Relaxed surfaces of Ni2InGa (P63/mmc)

Miller indices refer to the conventional cell with roughly a = 4.1 Å, c = 8.2 Å. A slab's termination, or an adsorbate's site, needn't be the most stable one. Unless it was free, the lattice is the bulk crystal's, which may come from another functional.

A (0001) slab (4 Ga, 4 In and 8 Ni atoms), relaxed in RPBE with the first 8 atoms held:
16
Lattice="4.135 0 0 -2.0675 3.581 0 0 0 29.4138" pbc="T T F"
In 2.068 1.194 5.937
Ni 0 2.387 7.242
Ga 0 0 7.975
Ni 2.068 1.194 8.7
In 0 2.387 10.036
Ni 2.068 1.194 11.426
Ga 0 0 12.094
Ni 0 2.387 12.762
In 2.068 1.194 14.156
Ni 0 2.387 15.547
Ga 0 0 16.218
Ni 2.068 1.194 16.883
In 0 2.387 18.249
Ni 2.068 1.194 19.792
Ga 0 0 20.643
Ni 0 2.387 20.781

A (0001) slab with C added as an adsorbate (1 C, 12 Ga, 12 In and 24 Ni atoms), relaxed in RPBE with the first 24 atoms held:
49
Lattice="0 7.1621 0 -6.2025 3.581 0 0 0 29.4138" pbc="T T F"
In -2.068 1.194 5.937
In -4.135 4.775 5.937
In 0 4.775 5.937
Ni -4.135 2.387 7.242
Ni 0 2.387 7.242
Ni -2.068 5.968 7.242
Ga 0 0 7.975
Ga -2.068 3.581 7.975
Ga -4.135 7.162 7.975
Ni -2.068 1.194 8.7
Ni -4.135 4.775 8.7
Ni 0 4.775 8.7
In -4.135 2.387 10.036
In 0 2.387 10.036
In -2.068 5.968 10.036
Ni -2.068 1.194 11.426
Ni -4.135 4.775 11.426
Ni 0 4.775 11.426
Ga 0 0 12.094
Ga -2.068 3.581 12.094
Ga -4.135 7.162 12.094
Ni -4.135 2.387 12.762
Ni 0 2.387 12.762
Ni -2.068 5.968 12.762
In -4.137 4.776 14.116
In -2.065 1.201 14.167
In -0.005 4.769 14.167
Ni -4.127 2.388 15.568
Ni -0.021 2.399 15.601
Ni -2.064 5.961 15.568
Ga -4.129 7.164 16.205
Ga -6.201 10.737 16.205
Ga -2.082 3.59 16.305
Ni -4.155 4.786 16.737
Ni -2.052 1.206 16.9
Ni -0.003 4.755 16.9
In -1.911 6.109 18.31
In -4.179 9.344 18.31
In -0.06 2.422 18.406
Ni -3.982 4.686 19.107
Ni -2.111 1.273 19.967
Ni -0.091 4.772 19.967
Ni -4.342 2.848 20.853
Ga -1.831 3.444 20.898
Ni -2.57 5.918 20.853
C -3.773 4.566 20.959
Ni -5.384 5.496 20.952
Ga -0.455 6.991 20.953
Ga -4.215 7.641 20.953

A (0001) slab with C added as an adsorbate (1 C, 12 Ga, 12 In and 24 Ni atoms), relaxed in RPBE with the first 24 atoms held:
49
Lattice="0 7.1621 0 -6.2025 3.581 0 0 0 29.4138" pbc="T T F"
In -2.068 1.194 5.937
In -4.135 4.775 5.937
In 0 4.775 5.937
Ni -4.135 2.387 7.242
Ni 0 2.387 7.242
Ni -2.068 5.968 7.242
Ga 0 0 7.975
Ga -2.068 3.581 7.975
Ga -4.135 7.162 7.975
Ni -2.068 1.194 8.7
Ni -4.135 4.775 8.7
Ni 0 4.775 8.7
In -4.135 2.387 10.036
In 0 2.387 10.036
In -2.068 5.968 10.036
Ni -2.068 1.194 11.426
Ni -4.135 4.775 11.426
Ni 0 4.775 11.426
Ga 0 0 12.094
Ga -2.068 3.581 12.094
Ga -4.135 7.162 12.094
Ni -4.135 2.387 12.762
Ni 0 2.387 12.762
Ni -2.068 5.968 12.762
In -4.135 4.775 14.122
In -2.068 1.194 14.169
In 0 4.775 14.169
Ni -0.006 2.391 15.575
Ni -2.062 5.972 15.575
Ni -4.135 9.543 15.575
Ga -6.199 3.583 16.232
Ga -2.071 3.583 16.232
Ga -4.135 7.158 16.232
Ni -4.135 4.775 16.756
Ni -2.068 1.194 16.903
Ni 0 4.775 16.903
In -0.128 2.461 18.32
In -1.94 6.042 18.32
In -4.135 9.402 18.32
Ni -4.135 4.775 19.151
Ni -2.068 1.194 19.957
Ni 0 4.775 19.957
Ni -4.135 2.923 20.873
Ga -1.704 3.371 20.895
Ni -5.739 5.7 20.873
Ni -2.532 5.7 20.873
Ga -0.364 6.952 20.895
Ga -4.135 7.582 20.895
C -4.135 4.775 20.974

A (0001) slab (12 Ga, 12 In and 24 Ni atoms), relaxed in RPBE with the first 24 atoms held:
48
Lattice="0 7.1621 0 -6.2025 3.581 0 0 0 29.4138" pbc="T T F"
In -2.068 1.194 5.937
In -4.135 4.775 5.937
In 0 4.775 5.937
Ni -4.135 2.387 7.242
Ni 0 2.387 7.242
Ni -2.068 5.968 7.242
Ga 0 0 7.975
Ga -2.068 3.581 7.975
Ga -4.135 7.162 7.975
Ni -2.068 1.194 8.7
Ni -4.135 4.775 8.7
Ni 0 4.775 8.7
In -4.135 2.387 10.036
In 0 2.387 10.036
In -2.068 5.968 10.036
Ni -2.068 1.194 11.426
Ni -4.135 4.775 11.426
Ni 0 4.775 11.426
Ga 0 0 12.094
Ga -2.068 3.581 12.094
Ga -4.135 7.162 12.094
Ni -4.135 2.387 12.762
Ni 0 2.387 12.762
Ni -2.068 5.968 12.762
In -2.069 1.195 14.161
In -4.137 4.776 14.161
In -0.001 4.775 14.161
Ni -4.137 2.39 15.539
Ni -0.002 2.388 15.539
Ni -2.071 5.969 15.539
Ga -0.002 0.002 16.215
Ga -2.071 3.583 16.216
Ga -4.138 7.163 16.215
Ni -2.071 1.195 16.887
Ni -4.138 4.776 16.891
Ni -0.003 4.777 16.887
In -4.139 2.391 18.241
In -0.002 2.388 18.241
In -2.073 5.97 18.241
Ni -2.071 1.196 19.766
Ni -4.139 4.777 19.769
Ni -0.004 4.777 19.766
Ga -2.071 3.583 20.624
Ga -4.139 7.165 20.625
Ga -0.005 7.164 20.625
Ni -4.14 2.391 20.775
Ni -0.004 2.39 20.774
Ni -2.073 5.971 20.775

A (0001) slab with CH3 added as an adsorbate (1 C, 12 Ga, 3 H, 12 In and 24 Ni atoms), relaxed in RPBE with the first 24 atoms held:
52
Lattice="0 7.1621 0 -6.2025 3.581 0 0 0 29.4138" pbc="T T F"
Ni -4.135 2.387 6.14
Ni 0 2.387 6.14
Ni -2.068 5.968 6.14
Ga 0 0 6.28
Ga -2.068 3.581 6.28
Ga -4.135 7.162 6.28
Ni -2.068 1.194 7.129
Ni -4.135 4.775 7.129
Ni 0 4.775 7.129
In -4.135 2.387 8.671
In 0 2.387 8.671
In -2.068 5.968 8.671
Ni -2.068 1.194 10.036
Ni -4.135 4.775 10.036
Ni 0 4.775 10.036
Ga 0 0 10.704
Ga -2.068 3.581 10.704
Ga -4.135 7.162 10.704
Ni -4.135 2.387 11.371
Ni 0 2.387 11.371
Ni -2.068 5.968 11.371
In -2.068 1.194 12.762
In -4.135 4.775 12.762
In 0 4.775 12.762
Ni -4.13 2.385 14.159
Ni -0.004 2.385 14.159
Ni -2.067 5.973 14.159
Ga -6.199 3.579 14.829
Ga -2.067 3.585 14.83
Ga -4.138 7.16 14.829
Ni -2.067 1.194 15.488
Ni -4.134 4.775 15.485
Ni -6.202 8.356 15.485
In -4.114 2.376 16.889
In -0.019 2.376 16.89
In -2.066 5.992 16.889
Ni -4.133 4.775 18.182
Ni 0 4.776 18.182
Ni -2.066 1.195 18.393
Ga -6.189 3.576 18.972
Ga -2.066 3.594 18.975
Ga -4.146 7.157 18.972
Ni -4.138 2.392 19.609
Ni -6.197 5.972 19.611
Ni -2.066 5.963 19.607
In -4.133 4.777 20.964
In -6.201 8.359 20.964
In -2.069 8.35 21.084
C -2.066 1.201 23.285
H -1.171 0.681 23.645
H -2.061 2.241 23.633
H -2.966 7.853 23.649

A (0001) slab with CH3 added as an adsorbate (1 C, 12 Ga, 3 H, 12 In and 24 Ni atoms), relaxed in RPBE with the first 24 atoms held:
52
Lattice="0 7.1621 0 -6.2025 3.581 0 0 0 29.4138" pbc="T T F"
In -2.068 1.194 5.937
In -4.135 4.775 5.937
In 0 4.775 5.937
Ni -4.135 2.387 7.242
Ni 0 2.387 7.242
Ni -2.068 5.968 7.242
Ga 0 0 7.975
Ga -2.068 3.581 7.975
Ga -4.135 7.162 7.975
Ni -2.068 1.194 8.7
Ni -4.135 4.775 8.7
Ni 0 4.775 8.7
In -4.135 2.387 10.036
In 0 2.387 10.036
In -2.068 5.968 10.036
Ni -2.068 1.194 11.426
Ni -4.135 4.775 11.426
Ni 0 4.775 11.426
Ga 0 0 12.094
Ga -2.068 3.581 12.094
Ga -4.135 7.162 12.094
Ni -4.135 2.387 12.762
Ni 0 2.387 12.762
Ni -2.068 5.968 12.762
In -2.06 1.198 14.16
In -4.142 4.779 14.16
In 0 4.766 14.16
Ni -4.135 2.387 15.53
Ni -2.068 5.968 15.53
Ni 0 2.387 15.567
Ga 0 0.002 16.212
Ga -2.066 3.58 16.212
Ga -4.137 7.161 16.212
Ni -2.066 1.194 16.885
Ni -4.136 4.775 16.885
Ni 0 4.773 16.885
In -4.135 2.387 18.213
In -2.068 5.968 18.213
In 0 2.387 18.29
Ni -2.063 1.196 19.757
Ni -4.14 4.777 19.757
Ni 0 4.77 19.757
Ga 0 0.01 20.589
Ga -2.059 3.576 20.589
Ga -4.144 7.157 20.589
Ni -4.135 2.387 20.726
Ni -2.068 5.968 20.726
Ni 0 2.387 20.998
C 0 2.387 22.969
H -0.9 1.868 23.325
H 0 3.426 23.325
H -5.303 5.449 23.325
